Relaxed structures from a DFT study of EtOH adsorbed on amorphous SiO2 with 2.1 OSiMe3 and 2.1 OH per nm²

They can include metastable forms and reference structures, such as a clean host or a free molecule. Learned potentials proposed many of the starting structures, and made any amorphous part.

A slab (C11H42O61Si32), relaxed in r2SCAN+rVV10 with the first 34 atoms held:
146
Lattice="12.0481 0 0 -0.1842 12.0409 0 0 0 35" pbc="T T F"
H 6.495 8.504 5
H 1.397 2.37 5.221
H 5.891 4.253 5.189
H 11.44 11.547 5.236
O 0.269 11.591 5.618
O 0.771 2.226 5.933
O 8.161 3.645 6.092
H 10.633 4.226 6.212
Si 6.606 3.958 6.436
Si 6.571 8.685 6.449
Si 0.771 0.764 6.654
O 7.192 10.182 6.744
H 2.94 4.14 6.884
Si 9.444 3.98 7.027
O 5.941 2.668 7.147
O 7.549 7.546 7.092
O 5.076 8.57 7.086
O 2.237 0.405 7.21
O 6.488 5.182 7.481
O 9.145 0.083 7.704
O 11.695 0.874 7.784
O 9.067 5.368 7.81
O 3.884 10.753 7.875
O 9.703 2.679 7.951
Si 7.654 6.183 7.968
Si 7.948 10.878 8
Si 3.326 0.06 8.346
Si 10.2 1.178 8.301
Si 4.285 9.267 8.312
O 8.806 9.659 8.647
O 2.967 8.441 8.835
O 6.863 11.426 9.101
O 5.329 9.28 9.562
O 2.308 11.819 9.685
Si 3.015 4.299 8.332
O 3.027 5.895 8.465
O 4.473 1.161 8.66
Si 5.365 2.514 8.667
O 4.38 3.741 8.99
O 1.8 3.614 9.164
O 7.299 6.47 9.511
Si 2.862 7.023 9.577
O 6.533 2.623 9.8
O 10.344 1.095 9.903
Si 9.177 9.468 10.217
O 1.421 6.793 10.286
O 10.665 10.003 10.459
O 11.73 3.268 10.565
O 4.137 7.038 10.591
Si 1.296 3.321 10.678
O 8.999 7.962 10.747
Si 7.096 11.503 10.701
O 9.045 3.167 10.778
Si 10.454 2.352 10.934
Si 4.98 8.399 10.926
O 7.956 0.866 11.05
Si 7.605 2.444 11.008
Si 7.665 7.056 10.963
Si 1.992 0.299 11.126
O 8.147 10.352 11.111
O 1.97 1.931 11.218
O 0.295 11.845 11.312
O 6.418 7.959 11.525
O 1.682 4.579 11.662
Si 1.161 6.126 11.744
Si 11.423 10.607 11.745
O 5.831 11.357 11.703
O 3.996 9.269 11.871
O 7.978 5.884 12.002
O 0.308 9.385 12.25
O 11.681 6.176 12.296
O 2.709 11.611 12.263
O 10.751 1.798 12.417
O 7.088 2.785 12.505
O 1.919 7.171 12.752
O 10.346 11.203 12.82
Si 3.346 10.283 12.953
Si 1.133 8.494 13.321
H 7.853 10.236 13.314
Si 5.9 11.353 13.35
Si 10.286 0.662 13.462
Si 8.499 5.682 13.53
O 9.231 4.23 13.616
O 8.733 0.97 13.787
Si 11.23 6.564 13.831
O 9.645 6.83 13.833
O 6.199 0.799 13.921
Si 7.398 1.901 13.856
O 2.269 9.493 13.889
O 7.057 10.32 13.855
O 4.519 10.768 13.94
H 9.979 4.178 14.223
O 0 7.901 14.326
H 6.152 8.692 14.296
H 6.693 6.605 14.515
O 5.676 7.88 14.543
O 7.296 5.816 14.576
O 11.151 0.74 14.81
H 4.288 3.149 14.796
O 11.598 5.343 14.817
H 5.025 4.754 14.87
H 1.841 3.334 15.002
O 7.349 2.752 15.202
H 10.238 9.75 15.363
C 4.735 3.888 15.467
H 0.367 2.574 15.59
H 2.419 6.307 15.566
C 1.15 3.289 15.848
H 4.281 8.71 15.829
H 8.83 10.727 15.797
C 5.154 8.05 15.87
H 1.03 10.784 15.919
C 9.846 10.459 16.097
H 3.963 4.195 16.176
Si 0.432 4.964 16.18
H 4.814 7.058 16.175
Si 6.205 3.154 16.337
Si 10.932 11.963 16.262
C 1.766 6.237 16.44
H 5.207 0.893 16.54
H 6.524 9.583 16.527
H 1.35 7.228 16.633
H 1.476 0.314 16.676
H 1.703 2.9 16.707
C 0.635 11.482 16.661
C 6.197 8.585 16.828
H 7.07 7.93 16.852
H 7.396 5.2 16.999
H 9.777 9.934 17.054
H 9.454 1.493 17.177
C 5.699 1.589 17.223
H 2.39 5.962 17.296
H 10.427 4.298 17.385
C 10.411 1.094 17.526
C 7.008 4.331 17.531
C 11.271 4.959 17.595
H 0.696 10.998 17.639
H 6.565 1.081 17.657
H 11.079 1.938 17.708
H 10.87 5.962 17.764
H 5.785 8.654 17.837
H 5.004 1.807 18.039
H 7.835 3.848 18.059
H 6.293 4.674 18.284
H 10.239 0.593 18.482
H 11.733 4.624 18.527

A slab (C11H42O61Si32), relaxed in r2SCAN+rVV10 with the first 34 atoms held:
146
Lattice="12.0481 0 0 -0.1842 12.0409 0 0 0 35" pbc="T T F"
H 6.495 8.504 5
H 1.397 2.37 5.221
H 5.891 4.253 5.189
H 11.44 11.547 5.236
O 0.269 11.591 5.618
O 0.771 2.226 5.933
O 8.161 3.645 6.092
H 10.633 4.226 6.212
Si 6.606 3.958 6.436
Si 6.571 8.685 6.449
Si 0.771 0.764 6.654
O 7.192 10.182 6.744
H 2.94 4.14 6.884
Si 9.444 3.98 7.027
O 5.941 2.668 7.147
O 7.549 7.546 7.092
O 5.076 8.57 7.086
O 2.237 0.405 7.21
O 6.488 5.182 7.481
O 9.145 0.083 7.704
O 11.695 0.874 7.784
O 9.067 5.368 7.81
O 3.884 10.753 7.875
O 9.703 2.679 7.951
Si 7.654 6.183 7.968
Si 7.948 10.878 8
Si 3.326 0.06 8.346
Si 10.2 1.178 8.301
Si 4.285 9.267 8.312
O 8.806 9.659 8.647
O 2.967 8.441 8.835
O 6.863 11.426 9.101
O 5.329 9.28 9.562
O 2.308 11.819 9.685
Si 3.013 4.298 8.332
O 3.02 5.894 8.467
O 4.473 1.162 8.66
Si 5.365 2.514 8.666
O 4.38 3.742 8.989
O 1.8 3.611 9.164
O 7.299 6.469 9.512
Si 2.859 7.023 9.578
O 6.534 2.622 9.797
O 10.347 1.097 9.903
Si 9.181 9.466 10.216
O 1.421 6.796 10.294
O 10.669 9.999 10.46
O 11.731 3.272 10.567
O 4.137 7.037 10.588
Si 1.297 3.321 10.679
O 8.998 7.96 10.746
Si 7.1 11.5 10.701
O 9.045 3.166 10.778
Si 10.456 2.354 10.936
Si 4.982 8.397 10.922
O 7.955 0.865 11.049
Si 7.605 2.443 11.006
Si 7.666 7.053 10.966
Si 1.994 0.299 11.126
O 8.153 10.351 11.11
O 1.969 1.931 11.219
O 0.301 11.839 11.318
O 6.414 7.952 11.53
O 1.691 4.579 11.662
Si 11.424 10.604 11.749
O 5.842 11.341 11.709
Si 1.169 6.125 11.753
O 4.002 9.257 11.881
O 7.982 5.884 12.007
O 11.696 6.168 12.318
O 0.305 9.38 12.256
O 2.72 11.614 12.258
O 10.757 1.796 12.416
O 7.081 2.783 12.5
O 1.931 7.174 12.756
O 10.345 11.204 12.82
Si 3.353 10.288 12.951
Si 1.138 8.495 13.325
H 7.868 10.232 13.316
Si 5.915 11.345 13.355
Si 10.289 0.663 13.464
Si 8.51 5.705 13.536
O 9.237 4.247 13.587
O 8.738 0.982 13.787
O 9.656 6.853 13.83
O 6.201 0.797 13.918
Si 7.396 1.902 13.852
Si 11.238 6.564 13.851
O 2.276 9.498 13.887
O 7.089 10.342 13.875
O 4.531 10.759 13.938
H 9.885 4.142 14.292
O 0.016 7.901 14.338
O 7.324 5.855 14.596
O 11.156 0.743 14.81
H 4.299 3.222 14.757
H 5.091 4.803 14.847
H 4.587 8.045 14.838
O 11.589 5.358 14.855
H 7.079 6.758 14.935
H 1.857 3.375 14.955
H 6.689 8.926 15.044
O 7.349 2.762 15.192
H 10.248 9.756 15.335
C 4.76 3.946 15.436
H 0.41 2.58 15.564
H 2.419 6.341 15.591
O 6.528 8.135 15.587
C 1.188 3.303 15.816
C 5.116 7.984 15.796
H 8.857 10.722 15.847
H 1.073 10.777 15.853
H 3.988 4.277 16.135
C 9.885 10.448 16.099
Si 0.45 4.961 16.194
H 4.987 6.969 16.178
Si 6.197 3.169 16.322
Si 10.977 11.948 16.254
H 4.721 10.016 16.406
H 5.137 0.934 16.474
C 1.766 6.252 16.464
H 1.529 0.301 16.617
C 0.69 11.468 16.607
H 1.768 2.909 16.654
H 1.328 7.232 16.663
C 4.578 9.001 16.779
H 3.507 8.848 16.926
H 9.852 9.901 17.045
H 7.398 5.196 17.05
H 9.525 1.469 17.233
C 5.644 1.602 17.174
H 2.394 5.985 17.319
H 10.476 4.238 17.421
C 10.492 1.066 17.549
C 7.009 4.306 17.546
H 6.492 1.06 17.602
C 11.314 4.909 17.628
H 0.773 10.976 17.579
H 11.167 1.907 17.72
H 5.083 8.905 17.742
H 10.899 5.901 17.823
H 4.95 1.824 17.989
H 7.838 3.803 18.052
H 6.301 4.621 18.316
H 10.347 0.555 18.504
H 11.797 4.563 18.545

A slab (C11H42O61Si32), relaxed in r2SCAN+rVV10 with the first 34 atoms held:
146
Lattice="12.0481 0 0 -0.1842 12.0409 0 0 0 35" pbc="T T F"
H 6.495 8.504 5
H 1.397 2.37 5.221
H 5.891 4.253 5.189
H 11.44 11.547 5.236
O 0.269 11.591 5.618
O 0.771 2.226 5.933
O 8.161 3.645 6.092
H 10.633 4.226 6.212
Si 6.606 3.958 6.436
Si 6.571 8.685 6.449
Si 0.771 0.764 6.654
O 7.192 10.182 6.744
H 2.94 4.14 6.884
Si 9.444 3.98 7.027
O 5.941 2.668 7.147
O 7.549 7.546 7.092
O 5.076 8.57 7.086
O 2.237 0.405 7.21
O 6.488 5.182 7.481
O 9.145 0.083 7.704
O 11.695 0.874 7.784
O 9.067 5.368 7.81
O 3.884 10.753 7.875
O 9.703 2.679 7.951
Si 7.654 6.183 7.968
Si 7.948 10.878 8
Si 3.326 0.06 8.346
Si 10.2 1.178 8.301
Si 4.285 9.267 8.312
O 8.806 9.659 8.647
O 2.967 8.441 8.835
O 6.863 11.426 9.101
O 5.329 9.28 9.562
O 2.308 11.819 9.685
Si 3.013 4.298 8.332
O 3.018 5.894 8.467
O 4.472 1.163 8.66
Si 5.365 2.515 8.667
O 4.381 3.744 8.989
O 1.802 3.609 9.164
O 7.303 6.467 9.514
Si 2.857 7.023 9.578
O 6.534 2.624 9.797
O 10.348 1.097 9.903
Si 9.181 9.466 10.216
O 1.419 6.796 10.295
O 10.67 9.997 10.458
O 11.731 3.272 10.566
O 4.137 7.036 10.588
Si 1.297 3.32 10.68
O 8.997 7.962 10.749
Si 7.099 11.503 10.7
O 9.046 3.167 10.781
Si 10.457 2.354 10.936
Si 4.981 8.396 10.921
O 7.959 0.867 11.044
Si 7.606 2.444 11.006
Si 7.665 7.054 10.968
Si 1.998 0.297 11.129
O 8.152 10.353 11.109
O 1.969 1.93 11.221
O 0.306 11.835 11.32
O 6.413 7.954 11.529
O 1.688 4.579 11.662
Si 11.428 10.599 11.746
O 5.839 11.354 11.707
Si 1.165 6.125 11.753
O 4.002 9.258 11.879
O 7.976 5.889 12.017
O 11.693 6.17 12.319
O 0.307 9.374 12.254
O 2.727 11.613 12.261
O 10.762 1.793 12.414
O 7.08 2.777 12.501
O 1.931 7.171 12.757
O 10.348 11.198 12.816
Si 3.358 10.285 12.954
Si 1.141 8.493 13.327
H 7.878 10.265 13.252
Si 5.918 11.348 13.354
Si 10.291 0.657 13.457
Si 8.504 5.711 13.545
O 9.23 4.253 13.587
O 8.739 0.971 13.771
O 9.654 6.855 13.838
O 7.117 10.356 13.841
O 6.204 0.795 13.932
Si 7.402 1.896 13.85
Si 11.237 6.565 13.853
O 2.278 9.496 13.887
O 4.542 10.75 13.94
H 9.856 4.132 14.309
O 0.018 7.901 14.339
O 7.318 5.863 14.61
O 11.151 0.736 14.809
H 1.884 3.379 14.874
O 11.591 5.36 14.857
H 7.116 6.764 14.979
H 6.929 8.941 14.975
H 4.336 3.196 15.075
O 7.389 2.757 15.189
H 5.095 4.79 15.185
H 4.71 8.064 15.323
H 10.218 9.756 15.334
H 0.442 2.571 15.482
H 2.488 6.293 15.549
O 6.766 8.23 15.619
C 1.221 3.291 15.739
C 4.837 3.894 15.752
H 8.831 10.729 15.838
H 1.049 10.77 15.88
C 5.422 8.365 16.103
C 9.856 10.451 16.096
Si 0.495 4.944 16.16
H 5.229 9.416 16.339
Si 10.952 11.947 16.255
Si 6.366 3.101 16.45
C 1.828 6.218 16.417
H 4.122 4.164 16.532
H 1.498 0.297 16.642
H 5.367 0.839 16.624
H 1.81 2.881 16.564
H 1.413 7.207 16.619
C 0.659 11.464 16.629
H 9.814 9.903 17.042
H 7.676 5.087 17.102
H 5.433 6.449 17.081
H 9.494 1.477 17.204
C 5.926 1.495 17.296
H 2.447 5.932 17.271
C 5.271 7.499 17.329
H 10.553 4.224 17.44
C 10.457 1.077 17.534
H 6.821 0.959 17.622
C 7.306 4.199 17.618
C 11.405 4.88 17.631
H 0.731 10.975 17.604
H 11.132 1.919 17.701
H 4.266 7.604 17.739
H 11.01 5.874 17.855
H 8.16 3.665 18.043
H 5.995 7.789 18.092
H 5.309 1.675 18.18
H 10.303 0.577 18.493
H 6.677 4.524 18.451
H 11.915 4.514 18.525

A slab (C11H42O61Si32), relaxed in r2SCAN+rVV10 with the first 34 atoms held:
146
Lattice="12.0481 0 0 -0.1842 12.0409 0 0 0 35" pbc="T T F"
H 6.495 8.504 5
H 1.397 2.37 5.221
H 5.891 4.253 5.189
H 11.44 11.547 5.236
O 0.269 11.591 5.618
O 0.771 2.226 5.933
O 8.161 3.645 6.092
H 10.633 4.226 6.212
Si 6.606 3.958 6.436
Si 6.571 8.685 6.449
Si 0.771 0.764 6.654
O 7.192 10.182 6.744
H 2.94 4.14 6.884
Si 9.444 3.98 7.027
O 5.941 2.668 7.147
O 7.549 7.546 7.092
O 5.076 8.57 7.086
O 2.237 0.405 7.21
O 6.488 5.182 7.481
O 9.145 0.083 7.704
O 11.695 0.874 7.784
O 9.067 5.368 7.81
O 3.884 10.753 7.875
O 9.703 2.679 7.951
Si 7.654 6.183 7.968
Si 7.948 10.878 8
Si 3.326 0.06 8.346
Si 10.2 1.178 8.301
Si 4.285 9.267 8.312
O 8.806 9.659 8.647
O 2.967 8.441 8.835
O 6.863 11.426 9.101
O 5.329 9.28 9.562
O 2.308 11.819 9.685
Si 3.013 4.299 8.332
O 3.016 5.894 8.471
O 4.473 1.162 8.66
Si 5.364 2.515 8.665
O 4.382 3.744 8.989
O 1.801 3.603 9.156
O 7.311 6.46 9.519
Si 2.85 7.024 9.583
O 6.54 2.619 9.79
O 10.341 1.103 9.904
Si 9.181 9.473 10.218
O 1.411 6.793 10.297
O 10.66 10.024 10.47
O 11.737 3.272 10.563
O 4.132 7.037 10.591
Si 1.304 3.323 10.676
O 9.004 7.966 10.742
Si 7.098 11.498 10.698
O 9.046 3.172 10.792
Si 10.46 2.36 10.936
Si 4.975 8.398 10.923
Si 7.608 2.44 10.999
Si 7.67 7.064 10.968
Si 1.991 0.303 11.124
O 7.956 0.861 11.056
O 8.146 10.348 11.114
O 1.978 1.934 11.215
O 0.292 11.858 11.313
O 6.415 7.962 11.523
O 1.708 4.579 11.65
O 5.828 11.339 11.689
Si 1.169 6.118 11.761
Si 11.418 10.626 11.759
O 3.988 9.272 11.861
O 7.989 5.922 12.042
O 11.703 6.124 12.349
O 0.3 9.399 12.257
O 2.706 11.614 12.261
O 10.748 1.815 12.42
O 7.07 2.77 12.492
O 1.924 7.188 12.744
O 10.35 11.233 12.839
Si 3.336 10.281 12.946
Si 1.126 8.499 13.322
H 7.837 10.183 13.289
Si 5.896 11.319 13.332
Si 10.301 0.694 13.485
Si 8.45 5.789 13.599
O 8.745 1.01 13.822
Si 7.374 1.875 13.831
O 9.672 6.857 13.849
O 7.056 10.296 13.846
O 6.201 0.764 13.9
O 9.074 4.314 13.859
Si 11.252 6.537 13.88
O 2.263 9.5 13.889
O 4.511 10.765 13.93
H 4.368 2.904 14.079
H 4.957 4.564 14.23
O 0.012 7.905 14.332
H 6.093 8.751 14.315
H 6.577 6.766 14.526
O 5.528 7.992 14.541
O 7.244 6.034 14.625
H 8.699 3.909 14.655
O 11.168 0.787 14.83
C 4.59 3.703 14.792
O 11.683 5.385 14.905
O 7.251 2.756 15.175
H 3.645 3.981 15.263
H 10.522 9.699 15.287
H 3.167 7.192 15.405
H 9.045 10.564 15.734
H 1.249 11.032 15.82
C 5.009 8.199 15.866
H 4.568 9.198 15.921
Si 5.845 3.119 16.036
C 10.08 10.365 16.03
H 0.745 2.924 16.141
H 4.42 6.144 16.083
C 3.974 7.137 16.139
H 4.888 0.827 16.182
Si 11.039 11.948 16.245
Si 11.688 5.091 16.533
H 9.698 3.602 16.582
H 1.916 4.156 16.625
H 5.827 8.139 16.594
C 0.783 11.621 16.613
H 1.528 0.514 16.71
C 0.914 3.766 16.817
H 9.239 5.3 16.777
C 5.248 1.573 16.892
H 6.693 5.289 16.867
C 9.984 4.547 17.048
H 10.046 9.821 16.979
H 1.046 7.055 17.091
H 3.554 7.27 17.137
H 9.398 1.183 17.311
C 6.305 4.377 17.321
H 11.384 7.439 17.253
C 0.085 6.663 17.429
H 6.041 1.121 17.492
H 0.895 11.065 17.548
C 10.423 0.921 17.586
H 4.424 1.819 17.568
H 10.966 1.847 17.778
H 0.895 3.393 17.844
H 5.434 4.631 17.931
H 7.07 3.973 17.99
H 9.928 4.406 18.131
H 10.383 0.356 18.521
H 0.146 6.496 18.508

A slab (C11H42O61Si32), relaxed in r2SCAN+rVV10 with the first 34 atoms held:
146
Lattice="12.0481 0 0 -0.1842 12.0409 0 0 0 35" pbc="T T F"
H 6.495 8.504 5
H 1.397 2.37 5.221
H 5.891 4.253 5.189
H 11.44 11.547 5.236
O 0.269 11.591 5.618
O 0.771 2.226 5.933
O 8.161 3.645 6.092
H 10.633 4.226 6.212
Si 6.606 3.958 6.436
Si 6.571 8.685 6.449
Si 0.771 0.764 6.654
O 7.192 10.182 6.744
H 2.94 4.14 6.884
Si 9.444 3.98 7.027
O 5.941 2.668 7.147
O 7.549 7.546 7.092
O 5.076 8.57 7.086
O 2.237 0.405 7.21
O 6.488 5.182 7.481
O 9.145 0.083 7.704
O 11.695 0.874 7.784
O 9.067 5.368 7.81
O 3.884 10.753 7.875
O 9.703 2.679 7.951
Si 7.654 6.183 7.968
Si 7.948 10.878 8
Si 3.326 0.06 8.346
Si 10.2 1.178 8.301
Si 4.285 9.267 8.312
O 8.806 9.659 8.647
O 2.967 8.441 8.835
O 6.863 11.426 9.101
O 5.329 9.28 9.562
O 2.308 11.819 9.685
Si 3.016 4.298 8.332
O 3.026 5.894 8.452
O 4.473 1.161 8.66
Si 5.364 2.513 8.665
O 4.385 3.743 8.991
O 1.807 3.608 9.165
O 7.321 6.434 9.531
Si 2.855 7.017 9.57
O 6.539 2.611 9.795
O 10.339 1.093 9.907
Si 9.204 9.473 10.21
O 1.413 6.779 10.271
O 10.683 10.025 10.469
O 11.739 3.256 10.566
O 4.142 7.023 10.572
Si 1.307 3.321 10.683
O 9.011 7.964 10.721
Si 7.103 11.477 10.7
O 9.045 3.165 10.787
Si 10.459 2.351 10.936
Si 4.966 8.395 10.911
Si 7.609 2.43 11.001
Si 7.667 7.08 10.965
Si 2.016 0.295 11.141
O 7.939 0.85 11.079
O 8.178 10.352 11.102
O 1.981 1.929 11.221
O 0.326 11.831 11.376
O 6.412 7.987 11.501
O 1.691 4.584 11.657
Si 1.166 6.133 11.746
O 5.849 11.269 11.698
O 3.964 9.247 11.847
Si 11.408 10.616 11.787
O 7.963 6.012 12.129
O 11.698 6.173 12.323
O 0.228 9.369 12.33
O 2.775 11.629 12.261
O 10.719 1.829 12.435
O 7.099 2.777 12.502
O 1.942 7.203 12.709
O 10.301 11.25 12.82
Si 3.361 10.27 12.946
Si 1.146 8.488 13.345
H 7.98 10.295 13.349
Si 5.947 11.227 13.343
Si 10.282 0.701 13.501
H 4.223 3.407 13.724
Si 8.302 6.286 13.71
Si 7.331 1.853 13.837
H 5.283 4.815 13.768
O 9.719 7.078 13.797
O 7.146 10.241 13.834
O 6.213 0.695 13.879
O 8.744 1.06 13.894
Si 11.247 6.572 13.861
O 2.256 9.531 13.871
O 4.569 10.658 13.936
H 7.082 8.14 14.159
C 4.655 4.164 14.385
O 7.136 7.2 14.389
O 0.099 7.845 14.393
O 8.533 4.933 14.516
H 7.902 4.225 14.722
O 11.179 0.748 14.824
H 3.842 4.783 14.774
O 11.517 5.329 14.817
H 5.221 7.057 15.048
O 7.07 2.802 15.116
H 10.488 9.686 15.226
O 4.454 7.406 15.521
H 0.451 2.616 15.652
H 1.886 3.64 15.692
H 1.244 10.953 15.738
H 4.399 1.253 15.839
Si 5.626 3.404 15.779
H 9.037 10.536 15.779
H 5.59 9.087 15.977
C 10.085 10.327 16.014
C 0.959 3.399 16.218
Si 11.066 11.895 16.235
Si 11.941 4.915 16.366
H 3.178 9.54 16.385
H 1.77 6.517 16.548
C 4.954 8.342 16.473
H 1.575 0.42 16.643
C 4.721 1.992 16.576
H 6.721 5.484 16.556
C 0.812 11.539 16.553
H 9.776 3.818 16.823
H 10.098 9.746 16.941
C 6.153 4.676 17.022
H 3.831 2.36 17.093
C 0.87 6.304 17.13
C 3.782 9.026 17.133
H 1.225 2.999 17.2
H 0.29 7.228 17.191
H 5.573 7.827 17.222
H 9.469 1.159 17.34
H 5.349 1.485 17.312
C 10.367 4.598 17.306
H 9.753 5.502 17.331
H 5.271 5.124 17.488
H 0.945 10.965 17.474
C 10.494 0.875 17.593
H 3.15 8.3 17.646
H 11.058 1.791 17.773
H 6.772 4.235 17.806
H 4.129 9.76 17.862
H 1.183 6.037 18.144
H 10.563 4.295 18.338
H 10.461 0.31 18.527

A slab (C9H36O60Si32), relaxed in r2SCAN+rVV10 with the first 34 atoms held:
137
Lattice="12.0481 0 0 -0.1842 12.0409 0 0 0 31" pbc="T T F"
H 6.495 8.504 5
H 1.397 2.37 5.221
H 5.891 4.253 5.189
H 11.44 11.547 5.236
O 0.269 11.591 5.618
O 0.771 2.226 5.933
O 8.161 3.645 6.092
H 10.633 4.226 6.212
Si 6.606 3.958 6.436
Si 6.571 8.685 6.449
Si 0.771 0.764 6.654
O 7.192 10.182 6.744
H 2.94 4.14 6.884
Si 9.444 3.98 7.027
O 5.941 2.668 7.147
O 7.549 7.546 7.092
O 5.076 8.57 7.086
O 2.237 0.405 7.21
O 6.488 5.182 7.481
O 9.145 0.083 7.704
O 11.695 0.874 7.784
O 9.067 5.368 7.81
O 3.884 10.753 7.875
O 9.703 2.679 7.951
Si 7.654 6.183 7.968
Si 7.948 10.878 8
Si 3.326 0.06 8.346
Si 10.2 1.178 8.301
Si 4.285 9.267 8.312
O 8.806 9.659 8.647
O 2.967 8.441 8.835
O 6.863 11.426 9.101
O 5.329 9.28 9.562
O 2.308 11.819 9.685
Si 3.013 4.297 8.332
O 3.02 5.894 8.464
O 4.472 1.162 8.66
Si 5.366 2.514 8.667
O 4.38 3.742 8.989
O 1.8 3.611 9.164
O 7.298 6.468 9.512
Si 2.859 7.022 9.576
O 6.535 2.623 9.798
O 10.344 1.096 9.904
Si 9.187 9.471 10.214
O 1.42 6.794 10.29
O 10.675 10.003 10.457
O 11.73 3.27 10.566
O 4.138 7.035 10.585
Si 1.296 3.319 10.678
O 9 7.963 10.741
Si 7.096 11.493 10.705
O 9.042 3.164 10.791
Si 10.454 2.352 10.937
Si 4.975 8.401 10.921
Si 7.6 2.438 11.012
Si 7.662 7.067 10.958
Si 2.002 0.297 11.131
O 7.948 0.861 11.055
O 8.161 10.353 11.104
O 1.971 1.931 11.219
O 0.308 11.838 11.328
O 6.409 7.954 11.53
O 1.688 4.579 11.661
Si 1.169 6.126 11.749
O 5.843 11.316 11.712
Si 11.421 10.608 11.753
O 3.985 9.254 11.872
O 7.974 5.904 12.013
O 11.694 6.167 12.317
O 0.289 9.377 12.266
O 2.733 11.618 12.262
O 10.755 1.804 12.421
O 7.075 2.782 12.506
O 1.929 7.176 12.751
O 10.336 11.213 12.814
Si 3.363 10.288 12.957
Si 1.142 8.499 13.326
H 7.91 10.25 13.317
Si 5.939 11.304 13.367
Si 10.284 0.67 13.468
Si 8.503 5.752 13.537
O 9.158 4.28 13.693
O 8.74 1.002 13.803
Si 11.245 6.571 13.849
O 9.663 6.876 13.823
O 6.201 0.771 13.908
Si 7.376 1.89 13.856
O 2.272 9.505 13.884
O 7.125 10.326 13.87
O 4.547 10.728 13.943
H 9.898 4.216 14.31
O 0.03 7.895 14.346
O 7.289 5.976 14.588
H 6.872 6.842 14.591
O 11.161 0.738 14.809
H 4.268 3.262 14.766
O 11.564 5.35 14.847
H 5.045 4.839 14.949
H 1.83 3.374 15.017
O 7.293 2.755 15.193
H 10.33 9.729 15.332
C 4.719 3.949 15.487
H 0.368 2.573 15.579
H 2.369 6.335 15.689
H 8.896 10.653 15.794
C 1.135 3.298 15.856
H 1.102 10.83 15.892
C 9.924 10.415 16.079
H 3.942 4.237 16.199
Si 0.383 4.952 16.218
Si 6.155 3.132 16.341
Si 10.971 11.945 16.254
H 5.088 0.9 16.465
C 1.686 6.24 16.537
C 0.686 11.508 16.641
H 1.504 0.356 16.669
H 1.689 2.904 16.711
H 1.248 7.221 16.732
H 9.885 9.877 17.03
H 7.397 5.133 17.064
H 9.46 1.427 17.192
C 5.6 1.558 17.171
H 10.365 4.218 17.363
H 2.284 5.961 17.409
C 10.428 1.047 17.532
H 6.449 1.008 17.586
C 6.993 4.252 17.565
C 11.192 4.891 17.604
H 0.762 11.012 17.612
H 11.078 1.903 17.72
H 10.768 5.881 17.788
H 4.912 1.771 17.993
H 7.814 3.734 18.067
H 6.295 4.587 18.336
H 10.271 0.532 18.483
H 11.642 4.543 18.537
